Relaxed surfaces of Ti3C2Au2 (R-3m)

Miller indices refer to the conventional cell with roughly a = 3.1 Å, c = 34.4 Å. A slab's termination, or an adsorbate's site, needn't be the most stable one. Unless it was free, the lattice is the bulk crystal's, which may come from another functional.

A (0001) slab (2 Au, 2 C and 3 Ti atoms), relaxed in r2SCAN:
7
Lattice="3.0977 0 0 -1.5488 2.6827 0 0 0 23.6929" pbc="T T F"
Au 0 0 7.402
Ti 0 1.788 9.507
C 1.549 0.894 10.551
Ti 0 0 11.846
C 0 1.788 13.142
Ti 1.549 0.894 14.186
Au 0 0 16.291
